Relaxed surfaces of CoNi (P-6m2)

Miller indices refer to the conventional cell with roughly a = 2.5 Å, c = 4.0 Å. A slab's termination, or an adsorbate's site, needn't be the most stable one. Unless it was free, the lattice is the bulk crystal's, which may come from another functional.

A (0001) slab (4 Co and 4 Ni atoms, net moment 10.4 μB), relaxed in r2SCAN with the first 4 atoms held:
8
Lattice="2.4624 0 0 -1.2312 2.1325 0 0 0 28.1333" pbc="T T F"
Ni 0 1.422 11.042
Co 0 0 13.059
Ni 0 1.422 15.075
Co 0 0 17.091
Ni 0 1.422 7.037
Co 0 0 9.021
Ni 0 1.422 19.112
Co 0 0 21.09

A (10-10) slab (7 Co and 7 Ni atoms, net moment 18.3 μB), relaxed in r2SCAN with the first 6 atoms held:
14
Lattice="2.4624 0 0 0 4.0324 0 0 0 27.526" pbc="T T F"
Co 0 0 11.275
Ni 1.231 2.016 11.986
Co 1.231 0 13.408
Ni 0 2.016 14.118
Co 0 0 15.54
Ni 1.231 2.016 16.251
Co 0 0 7.101
Ni 1.231 2.016 7.684
Co 1.231 0 9.135
Ni 0 2.016 9.849
Co 1.231 0 17.685
Ni 0 2.016 18.367
Co 0 0 19.836
Ni 1.231 2.016 20.426

A (10-11) slab (7 Co and 7 Ni atoms, net moment 18 μB), relaxed in r2SCAN with the first 6 atoms held:
14
Lattice="2.4624 0 0 1.2312 4.5615 0 0 0 25.645" pbc="T T F"
Ni 2.462 4.018 10.78
Co 2.462 1.571 11.094
Ni 1.231 3.021 12.665
Co 1.231 0.574 12.98
Ni 2.462 2.024 14.551
Co 1.231 4.138 14.865
Ni 1.231 1.475 7.069
Co 2.462 3.582 7.345
Ni 2.462 0.438 8.888
Co 1.231 2.557 9.193
Ni 1.231 1.019 16.44
Co 2.462 3.145 16.767
Ni 2.462 0.033 18.312
Co 1.231 2.155 18.559

A (20-21) slab (10 Co and 10 Ni atoms, net moment 26.1 μB), relaxed in r2SCAN with the first 8 atoms held:
20
Lattice="2.4624 0 0 1.2312 8.3419 0 0 0 23.4693" pbc="T T F"
Co 1.231 3.353 10.102
Ni 2.462 1.222 10.274
Co 1.231 7.252 11.133
Ni 2.462 5.121 11.305
Co 2.462 2.808 12.164
Ni 1.231 0.677 12.336
Co 2.462 6.706 13.195
Ni 1.231 4.576 13.367
Co 1.231 8.333 7.097
Ni 2.462 6.249 7.244
Co 2.462 3.912 8.069
Ni 1.231 1.79 8.186
Co 2.462 7.792 9.07
Ni 1.231 5.649 9.249
Co 1.231 2.282 14.245
Ni 2.462 0.139 14.357
Co 1.231 6.141 15.278
Ni 2.462 4.051 15.428
Co 2.462 1.761 16.234
Ni 2.462 7.982 16.33
